Relaxed structures from a DFT study of randomly placed C atoms on Si sites in NiSi2 (Fm-3m); 5.8 per 100 lattice sites, or 9% of the Si sites

They can include metastable forms, forms that only their symmetry keeps from distorting, and reference structures, such as a clean host or a free molecule. Many lattices were held, and may come from another functional. Learned potentials proposed many of the starting structures, and made any amorphous part.

A periodic cell (12 C, 69 Ni and 126 Si atoms), relaxed in PBEsol with the lattice free:
207
Lattice="5.492 -7.8892 7.9665 -10.876 -8.0077 -2.8474 7.9904 -8.0437 -10.6113" pbc="T T T"
Si -1.565 -14.872 -12.245
Ni -2.887 -13.557 -11.034
Ni 2.744 -13.219 -11.036
Ni -0.112 -15.942 -10.793
Ni 5.577 -10.752 -10.446
C -1.633 -12.392 -9.867
Si -4.294 -14.523 -9.568
Si 1.274 -14.522 -9.527
Si 4.007 -14.537 -9.477
Si -1.426 -14.416 -9.52
Si 1.391 -11.971 -9.467
Si 3.968 -12.003 -9.483
Si 1.25 -17.25 -9.441
Si -1.448 -17.186 -9.398
Si 4.036 -9.348 -9.331
Si 6.652 -9.288 -9.21
Ni -3.266 -11.463 -9.079
Ni -5.478 -12.996 -8.34
Ni -2.816 -15.748 -8.183
Ni -0.09 -13.121 -8.154
Ni -0.09 -18.541 -8.075
Ni 2.582 -15.827 -8.124
Ni 5.41 -13.28 -8.08
Ni 2.674 -10.678 -8.041
Ni 5.245 -7.908 -7.961
Ni 8.018 -10.447 -7.777
C -2.507 -10.444 -7.531
Si -4.132 -14.397 -6.896
Si -4.014 -11.81 -6.905
Si -6.684 -11.604 -6.863
Si 1.177 -19.982 -6.802
Si 3.719 -20.016 -6.813
Si -1.464 -17.159 -6.821
Si 4.044 -14.621 -6.756
Si -1.399 -14.485 -6.824
Si 1.227 -14.528 -6.786
Si 3.811 -17.259 -6.68
Si 1.261 -17.24 -6.745
Si 6.819 -14.73 -6.744
Si 4.042 -11.969 -6.699
Si 1.274 -11.918 -6.698
Si 6.67 -11.938 -6.661
Si -1.317 -11.672 -6.671
Si 1.266 -9.286 -6.653
Si 3.897 -9.265 -6.677
Si 3.941 -6.547 -6.686
Si 9.367 -11.877 -6.578
Si -3.781 -9.246 -6.629
Si 6.647 -9.152 -6.589
Ni -2.71 -13.173 -5.477
Ni 5.31 -16.028 -5.393
Ni -0.076 -15.892 -5.433
Ni 2.661 -13.324 -5.392
Ni 8.002 -13.289 -5.358
Ni -5.246 -10.619 -5.388
Ni 2.488 -18.676 -5.307
Ni 5.302 -10.548 -5.323
Ni 2.619 -7.836 -5.299
Ni 0.093 -10.599 -5.208
Ni -2.771 -7.829 -5.134
Si 6.553 -19.988 -4.22
Si -1.442 -17.31 -4.174
Si 9.373 -14.748 -4.168
Si -4.022 -14.592 -4.178
Si -6.734 -11.926 -4.222
Si -6.796 -9.351 -4.177
Si 9.256 -17.688 -4.061
Si 6.645 -17.448 -4.124
Si 6.72 -14.72 -4.092
Si -1.385 -14.552 -4.077
Si 6.683 -11.956 -4.057
Si 6.761 -9.228 -4.052
Si 4.155 -6.5 -4.11
Si 1.045 -20.026 -4.045
Si 3.975 -19.969 -4.023
Si 3.942 -17.366 -4.001
Si 1.14 -17.331 -4.005
Si 11.999 -14.789 -4.039
Si 3.952 -14.723 -4.043
Si 1.299 -14.631 -4.031
Si 1.372 -11.977 -3.963
Si 3.986 -11.962 -4.045
Si 9.408 -12.013 -4.04
Si -3.944 -11.869 -4.035
Si -1.339 -11.916 -4.017
Si -4.028 -9.281 -4.014
Si -1.305 -9.196 -4.019
Si 3.991 -9.199 -3.996
Si 1.337 -9.213 -3.92
Si 1.284 -6.481 -3.898
Si -1.354 -6.638 -3.835
C -3.091 -6.263 -3.357
C 1.028 -4.636 -3.423
Ni 8.034 -16.158 -2.782
Ni -2.698 -16.003 -2.785
Ni 5.329 -13.37 -2.773
Ni -5.366 -13.267 -2.848
Ni -8.322 -10.886 -2.823
Ni 8.09 -10.608 -2.751
Ni -5.515 -8.038 -2.785
Ni 2.901 -5.172 -2.804
Ni -0.336 -18.669 -2.67
Ni 2.578 -16.065 -2.657
Ni 10.712 -13.36 -2.689
Ni -0.026 -13.275 -2.655
Ni 2.687 -10.614 -2.666
Ni 5.481 -7.863 -2.738
Ni 5.244 -18.714 -2.596
Ni -2.575 -10.594 -2.611
Ni 0.078 -7.846 -2.487
C 1.078 -20.427 -2.138
Si -3.938 -6.686 -1.739
Si -6.638 -11.871 -1.575
Si -6.892 -9.341 -1.576
Si -1.864 -4.08 -1.556
Si 6.683 -14.743 -1.469
Si 9.304 -14.686 -1.462
Si 12.145 -14.71 -1.487
Si -4.033 -14.637 -1.501
Si 6.699 -11.996 -1.492
Si -4.027 -11.935 -1.453
Si -9.493 -9.403 -1.533
Si 4.131 -9.289 -1.466
Si -3.993 -9.186 -1.453
Si -6.749 -6.591 -1.54
Si 1.275 -4.115 -1.53
Si 1.311 -1.572 -1.496
Si 1.103 -17.336 -1.381
Si -1.351 -14.661 -1.365
Si 3.983 -14.716 -1.367
Si 4.043 -11.992 -1.404
Si 9.343 -11.979 -1.361
Si 6.798 -9.231 -1.396
Si 4.152 -6.531 -1.417
Si 6.603 -17.325 -1.334
Si 1.358 -14.583 -1.34
Si 1.332 -11.919 -1.255
Si -1.239 -9.294 -1.273
Si 1.576 -6.586 -1.251
Si -1.437 -17.242 -1.162
Si 1.406 -9.285 -1.201
Si 3.875 -17.434 -1.092
Si -1.227 -11.879 -1.072
Si -1.04 -6.297 -1.128
C -3.854 -3.589 -0.931
Ni -2.78 -13.318 -0.174
Ni 5.445 -10.633 -0.176
Ni -5.41 -10.519 -0.209
Ni -2.605 -7.781 -0.154
Ni 7.946 -13.363 -0.143
Ni 2.744 -13.29 -0.067
Ni 2.902 -7.978 -0.126
Ni 0.033 -0.193 -0.146
Ni 5.372 -15.903 -0.009
Ni 0.105 -15.847 0.072
Ni 0.28 -10.528 0.313
C -2.137 -17.983 0.437
Ni 0.615 -5.244 0.35
Si -6.906 -11.889 1.009
Si -4.108 -11.973 1.134
Si -4.096 -9.133 1.114
C 1.492 -8.989 1.083
Si -4.082 -14.65 1.152
Si 6.589 -12.013 1.201
Si 3.949 -11.883 1.242
Si -1.517 -9.435 1.23
Si 4.197 -9.291 1.2
Si 4.318 -6.78 1.226
Si -1.414 -14.473 1.253
Si 6.815 -9.44 1.252
Si -1.161 -6.585 1.289
Si -0.966 -3.919 1.349
Si 4.054 -14.59 1.38
Si 1.463 -14.541 1.368
Si 6.601 -14.543 1.379
Si 9.058 -11.925 1.416
C 1.013 -3.484 1.412
Si 1.599 -6.983 1.555
Si 0.692 -12.099 2.035
Ni 2.484 -10.32 2.181
Ni 2.319 -4.609 2.157
Ni -5.629 -13.338 2.341
Ni -0.054 -8.169 2.43
Ni -3.045 -10.54 2.524
C 3.057 -6.359 2.512
Ni -2.733 -15.933 2.553
C -0.748 -13.251 2.571
Ni 5.614 -8.119 2.667
Ni 5.25 -13.025 2.82
Ni 7.429 -11.557 3.213
Ni 0.869 -14.089 3.513
Si -1.654 -11.956 3.629
C 1.321 -11.235 3.639
Si -4.152 -14.588 3.734
Si -1.383 -14.609 3.841
Si 3.436 -11.813 3.812
Si 4.025 -9.355 3.832
Si -1.473 -9.33 3.769
Si 7.055 -9.368 3.925
Si 1.279 -9.252 3.915
Si 4.008 -6.878 3.992
Ni -0.186 -10.763 4.929
Ni 5.376 -10.872 4.974
Ni -2.829 -13.271 5.106
Ni 1.688 -12.376 5.252
Ni 2.722 -8.254 5.378
Si 4.244 -9.458 6.514

A periodic cell (12 C, 69 Ni and 126 Si atoms), relaxed in PBEsol with the lattice free:
207
Lattice="7.8647 7.8657 -5.3794 -10.7582 8.1745 -2.6354 -0.176 8.0156 13.4083" pbc="T T T"
Si -1.69 14.753 -6.866
Si -4.27 14.71 -6.625
Ni -2.825 13.317 -5.376
Ni 7.648 8.021 -5.309
Ni 4.86 10.428 -5.32
Ni -0.085 10.537 -5.261
Si 1.507 9.274 -4.155
Si -4.185 9.269 -4.026
Si -1.458 9.301 -3.963
Si 6.332 9.274 -3.959
Si -4.212 12.027 -4.028
Si -1.495 11.962 -4.039
Si -6.832 12.064 -4.049
Si 1.033 14.605 -4.029
Si -4.148 14.694 -4.014
Si -1.583 14.694 -3.993
C 3.245 9.915 -3.862
Si 3.609 11.748 -3.895
Si 1.073 11.897 -3.84
Ni 2.551 5.133 -2.815
Ni -5.742 7.953 -2.812
Ni 0.067 8.088 -2.654
Ni -2.863 10.648 -2.674
Ni -5.585 13.477 -2.689
Ni -2.863 16.096 -2.667
Ni 5.217 7.856 -2.553
Ni -0.304 13.355 -2.6
Ni -8.193 10.927 -2.546
Ni 2.139 10.173 -2.106
Si 1.141 6.464 -1.484
Si 3.737 6.575 -1.436
Si -4.304 6.683 -1.371
Si -1.44 6.688 -1.354
Si -4.289 9.3 -1.426
Si -6.869 9.428 -1.394
Si -4.224 12.066 -1.375
Si -4.289 14.851 -1.351
Si -4.144 17.503 -1.354
Si 1.214 4.023 -1.297
Si -6.861 6.554 -1.289
Si -1.349 9.341 -1.332
Si 6.529 9.281 -1.332
Si 3.689 11.786 -1.255
Si 1.053 11.98 -1.282
Si -1.648 12.056 -1.273
Si -1.607 14.729 -1.304
Si 1.09 14.65 -1.288
Si -1.542 17.442 -1.275
Si -1.622 4.002 -1.228
Si -4.168 4.08 -1.217
Si -9.54 9.535 -1.241
Si -6.843 12.229 -1.224
Si 3.937 9.192 -1.113
C 0.73 9.402 -0.981
Ni 2.112 8.063 -0.31
Ni -5.768 16.419 -0.28
Ni -2.864 8.033 -0.12
Ni -8.147 8.086 -0.042
Ni -5.51 10.693 -0.037
Ni 5.232 10.654 0.038
Ni 2.446 13.276 0.037
Ni -3.029 13.475 0.038
Ni -0.231 16.039 0.014
Ni -2.885 18.729 0.049
Ni -0.175 5.287 0.055
Ni -0.305 10.783 0.097
Ni -5.448 5.347 0.188
Ni -7.958 13.835 0.15
C 3.732 8.97 0.871
Si 3.743 6.89 1.058
Si -4.541 14.872 1.197
C -6.467 15.088 1.207
Si -1.598 6.617 1.294
Si 1.189 6.701 1.335
Si 1.057 9.312 1.278
Si -4.173 9.372 1.294
Si 3.922 12.001 1.342
Si -6.819 12.12 1.284
Si 1.09 14.634 1.323
Si -1.541 14.696 1.338
Si -4.294 17.448 1.295
Si -1.518 3.925 1.362
Si 1.317 4.152 1.439
Si -4.106 6.698 1.377
Si -6.827 9.438 1.379
Si -1.607 9.354 1.357
Si -9.417 9.548 1.373
Si 1.253 11.856 1.427
Si 6.581 11.945 1.399
Si -4.243 12.041 1.366
Si -1.635 12.085 1.369
Si -9.382 12.354 1.422
Si 3.842 14.574 1.389
Si -1.561 17.439 1.4
Si 1.082 17.293 1.468
Ni 2.897 10.223 2.309
Ni -0.307 7.939 2.546
Ni -2.99 15.976 2.574
Ni 0.004 2.786 2.737
Ni -2.842 5.221 2.739
Ni -5.447 8.058 2.694
Ni -2.912 10.684 2.705
Ni -0.182 13.286 2.677
Ni 5.263 13.301 2.726
Ni -5.561 13.355 2.654
Ni 2.432 15.861 2.651
Ni -8.102 10.921 2.754
Ni -2.726 21.271 2.81
Ni -0.244 18.542 2.937
Ni -7.163 15.303 3.14
C -1.474 19.846 3.686
Si 1.162 6.883 3.929
Si 1.255 11.721 3.899
Si 3.851 11.821 3.9
Si -4.098 6.698 4.04
Si -1.412 9.365 3.979
Si -6.783 9.476 4.023
Si -4.187 12.023 4.036
Si -1.545 12.009 4.031
Si 1.167 14.578 4.035
Si 3.831 14.621 3.994
Si -4.137 14.671 4.023
Si -1.533 14.665 3.982
Si -1.63 17.243 4.046
Si -4.155 17.453 3.969
Si -4.277 20.043 4.017
Si -1.316 4.096 4.104
Si -1.433 6.654 4.051
Si -4.148 9.375 4.126
Si 6.602 11.894 4.063
Si 1.348 17.328 4.116
Si 3.614 8.837 4.167
Si -6.911 17.376 4.158
Si -9.354 12.244 4.263
Si -6.791 12.447 4.333
C -6.025 14.368 4.284
Ni -1.135 21.423 4.683
C 2.011 8.137 5.036
C 2.713 18.282 5.132
Ni 5.301 15.796 5.246
Ni 5.061 10.495 5.337
Ni -0.215 10.749 5.337
Ni 2.491 13.156 5.315
Ni -5.39 16.13 5.274
Ni -2.727 18.863 5.25
Ni -2.741 8.011 5.376
Ni -5.535 10.773 5.41
Ni -2.881 13.37 5.38
Ni -0.189 15.965 5.353
Ni 0.059 5.437 5.464
C -8.234 12.955 5.654
Ni -6.591 14.226 6.095
C 0.11 20.819 6.087
Si 1.197 9.298 6.278
Si 3.729 17.178 6.3
Ni 1.432 19.426 6.272
Si 1.547 6.792 6.606
Si -9.117 14.454 6.573
Si 3.875 14.534 6.577
Si 1.123 14.551 6.645
Si -1.365 9.315 6.702
Si 3.73 11.784 6.726
Si 1.119 11.94 6.741
Si -1.514 12.057 6.68
Si 6.435 14.468 6.69
Si -1.564 14.675 6.736
Si -6.893 17.079 6.718
Si -4.187 17.412 6.671
Si -1.571 17.362 6.682
Si -4.275 19.975 6.671
Si -1.275 6.783 6.779
Si -4.121 9.376 6.761
Si -7.028 11.979 6.806
Si -4.166 11.974 6.808
Si -4.345 14.588 6.765
Si 1.047 17.273 6.759
Si -1.477 20.063 6.786
C -7.639 15.395 7.367
Ni -8.995 16.878 7.638
Ni 2.541 15.901 7.807
Ni -2.689 10.65 7.998
Ni 5.081 13.13 8.032
Ni -2.945 16.007 8.039
Ni -5.677 18.62 8.03
Ni 0.296 8.031 8.053
Ni 2.291 10.275 8.087
Ni -0.213 13.35 8.114
Ni -5.577 13.125 8.207
Si -7.113 14.728 9.038
Si -9.812 15.346 9.177
Si -1.327 9.341 9.294
C 0.568 9.824 9.336
Si 0.987 11.775 9.332
Si 3.703 11.767 9.315
Si 3.754 14.595 9.316
Si 1.179 14.723 9.33
Si -1.104 6.67 9.399
Si -4.248 11.742 9.437
Si -1.677 12.077 9.436
Si -4.382 14.675 9.366
Si -1.593 14.706 9.424
Si -7.225 17.492 9.38
Si -7.192 12.266 9.609
Ni -3.046 13.392 10.761
Ni -0.431 10.819 10.895
Si -1.72 9.405 12.115
Si 0.938 9.555 12.185

A periodic cell (12 C, 69 Ni and 126 Si atoms), relaxed in PBEsol with the lattice free:
207
Lattice="-2.6692 -13.2888 0.0266 -10.6875 2.6758 -7.9889 5.3554 -2.6346 -13.3165" pbc="T T T"
Si -6.642 -6.603 -19.987
Si -6.671 -3.944 -19.997
Si -3.994 -1.331 -19.967
Si -6.617 -12.026 -19.923
Si -6.656 -9.25 -19.936
Ni -5.144 -13.46 -18.651
Ni -7.98 -10.649 -18.614
Ni -5.295 -7.913 -18.598
Ni -2.716 -5.32 -18.583
Ni -5.329 -2.645 -18.628
Si -9.338 -11.973 -17.264
Si -6.596 -12.036 -17.329
Si -3.967 -11.972 -17.326
Si -6.654 -9.274 -17.297
Si -3.98 -9.255 -17.305
Si -6.662 -6.619 -17.316
C -4.006 -6.612 -17.277
Si -1.328 -6.596 -17.324
Si -6.662 -3.969 -17.298
Si -4.008 -3.992 -17.264
Si -1.389 -3.849 -17.281
Si -6.667 -1.315 -17.326
Si -3.89 -1.344 -17.293
C -1.504 -1.413 -17.18
Ni -2.67 -13.319 -16.012
Ni -5.328 -10.633 -15.988
Ni -8.015 -7.96 -15.958
Ni -2.662 -7.917 -16.003
Ni -5.335 -5.323 -15.976
Ni -0.005 -5.232 -15.986
Ni -8.015 -2.637 -15.969
Ni -5.278 -0.036 -15.989
Ni -2.694 -2.61 -15.887
Si -4.005 -11.986 -14.661
Si -1.338 -11.949 -14.663
Si 1.36 -11.928 -14.65
Si -3.99 -9.27 -14.662
Si -9.374 -6.61 -14.651
Si -3.993 -6.613 -14.678
Si -1.334 -6.59 -14.653
Si 1.357 -6.585 -14.659
Si -1.294 -1.339 -14.683
Si -1.314 -14.623 -14.645
Si -9.357 -11.96 -14.639
Si -6.673 -11.99 -14.633
Si -9.357 -9.292 -14.614
Si -6.662 -9.309 -14.638
Si -1.327 -9.255 -14.648
Si 1.397 -9.274 -14.632
Si -6.673 -6.627 -14.621
Si -6.66 -3.966 -14.65
Si -1.317 -3.95 -14.597
Si -4.001 -3.942 -14.623
Si 1.433 -3.947 -14.63
Si -6.636 -1.3 -14.647
C -4.012 -1.345 -14.635
Ni -5.347 -13.335 -13.341
Ni 0.014 -13.252 -13.311
Ni -7.998 -10.611 -13.283
Ni -2.671 -10.617 -13.325
Ni 2.703 -10.592 -13.299
Ni -5.323 -7.96 -13.299
Ni 0.014 -7.92 -13.326
Ni -8.031 -5.274 -13.309
Ni -2.674 -5.303 -13.274
Ni 2.703 -5.25 -13.325
Ni 0.083 -2.674 -13.276
Ni -5.329 -2.628 -13.315
Ni -8.041 0.053 -13.336
Si 1.341 -14.624 -11.984
Si -6.666 -11.974 -11.977
Si -4.022 -11.96 -11.997
Si -9.359 -11.936 -11.951
Si -1.334 -11.937 -11.961
Si 1.371 -11.937 -11.959
Si 1.339 -9.255 -11.979
Si 1.362 -6.523 -11.994
Si -6.666 -3.956 -11.964
Si -1.292 -3.954 -11.963
C 1.403 -3.981 -12.015
Si 4.002 -3.976 -12.004
Si -9.38 -3.942 -11.956
Si -9.381 -1.256 -11.966
Si -6.691 -1.286 -12.005
Si -4.003 -1.319 -12.01
Si -1.32 -1.335 -12.001
Si 1.356 -1.325 -11.965
Si -9.313 -9.256 -11.93
Si -6.672 -9.257 -11.936
Si -3.973 -9.284 -11.942
Si -1.312 -9.278 -11.941
Si -9.349 -6.582 -11.918
Si -6.674 -6.609 -11.936
Si -3.988 -6.643 -11.931
Si -1.306 -6.616 -11.946
Si -4.005 -3.967 -11.943
Ni 2.683 -7.937 -10.66
Ni 2.669 -2.665 -10.675
Ni -2.687 -13.252 -10.623
Ni -10.659 -10.599 -10.605
Ni -5.339 -10.617 -10.641
Ni 0.015 -10.615 -10.628
Ni -2.614 -7.973 -10.595
Ni -7.983 -7.898 -10.578
Ni -10.747 -5.251 -10.609
Ni -5.347 -5.302 -10.61
Ni 0.036 -5.244 -10.649
Ni -8.015 -2.605 -10.648
Ni -2.669 -2.631 -10.619
Ni -5.356 0.015 -10.636
Si 1.325 -11.98 -9.294
Si -6.682 -11.925 -9.297
Si -4.006 -11.911 -9.276
Si -1.339 -11.88 -9.275
Si -12.035 -9.29 -9.286
Si -9.322 -9.262 -9.275
Si -3.963 -9.264 -9.258
C -1.38 -9.274 -9.262
Si 1.327 -9.279 -9.313
Si -6.658 -9.244 -9.282
Si -9.373 -6.611 -9.286
Si -4.022 -6.626 -9.292
Si -1.331 -6.598 -9.306
Si 1.325 -6.624 -9.331
Si -9.355 -3.973 -9.308
Si -6.679 -3.986 -9.292
Si -1.302 -3.94 -9.286
Si 1.352 -3.937 -9.319
Si -9.374 -1.285 -9.307
Si -6.662 -1.335 -9.27
Si -4.018 -1.323 -9.295
Si -1.33 -1.291 -9.284
Si 1.34 -1.306 -9.309
Si -9.351 1.34 -9.305
C -6.615 -6.656 -9.227
Si -4.016 -3.965 -9.231
Si -6.691 1.337 -9.237
Ni -8.016 -10.625 -7.961
Ni -2.663 -10.552 -7.971
Ni -5.311 -7.965 -7.974
Ni -0.031 -7.969 -8.015
Ni -7.986 -5.33 -8.009
Ni -2.665 -5.258 -7.959
Ni -10.699 -2.667 -8.019
Ni -2.706 0.037 -7.962
Ni -0.018 -13.309 -7.945
Ni -10.695 -7.99 -7.917
Ni -5.325 -2.653 -7.905
Ni 0.039 -2.583 -7.936
Ni -7.984 0.007 -7.939
C -6.613 1.416 -6.759
Si -3.952 -11.908 -6.665
Si -1.333 -11.946 -6.654
Si -6.609 -9.281 -6.654
Si -1.345 -9.29 -6.678
C -3.994 -9.228 -6.744
Si -6.639 -6.625 -6.711
Si -3.997 -6.616 -6.673
Si -1.359 -6.639 -6.654
Si 1.311 -6.623 -6.663
C -3.991 -4.021 -6.696
Si 1.335 -3.937 -6.661
C 1.345 -1.33 -6.655
Si -6.74 -11.916 -6.606
Si -9.315 -9.359 -6.619
Si -9.325 -6.629 -6.636
Si -9.34 -3.996 -6.65
Si -6.68 -3.972 -6.628
Si -1.378 -3.926 -6.641
Si -9.361 -1.353 -6.644
Si -6.709 -1.313 -6.582
Si -1.351 -1.31 -6.648
Si -4.101 -1.232 -6.6
Ni -2.615 -13.323 -5.364
Ni -5.263 -10.598 -5.363
Ni -2.714 -8.003 -5.378
Ni -5.281 -5.257 -5.37
Ni -2.783 -2.646 -5.366
Ni 0.028 -10.611 -5.278
Ni -7.984 -7.953 -5.321
Ni -0.022 -5.286 -5.315
Ni -5.574 0.242 -5.303
Si -3.965 -11.971 -4.025
Si -1.319 -11.973 -3.986
Si -6.642 -11.93 -4.016
Si -6.659 -9.315 -4.011
Si -3.991 -9.295 -4.007
Si -1.357 -9.275 -3.999
Si -6.65 -6.586 -4.029
Si -3.998 -6.634 -4.016
Si -1.37 -6.647 -3.982
Si -4.018 -3.972 -3.984
Si -1.388 -3.948 -3.985
Si -1.343 -1.333 -4.026
Si 1.323 -1.317 -4.005
Si -4.095 -1.245 -4.031
Ni -5.355 -7.954 -2.661
Ni -2.645 -0.007 -2.714
Ni -2.657 -10.638 -2.645
Ni -2.656 -5.329 -2.635
Ni -0.055 -2.603 -2.622
Si -4 -12.023 -1.321
Si -1.326 -9.278 -1.291
C -1.365 -6.585 -1.317
Si -1.346 -3.978 -1.314
C -1.415 -1.343 -1.313
Ni -0.014 -0.042 -0.015
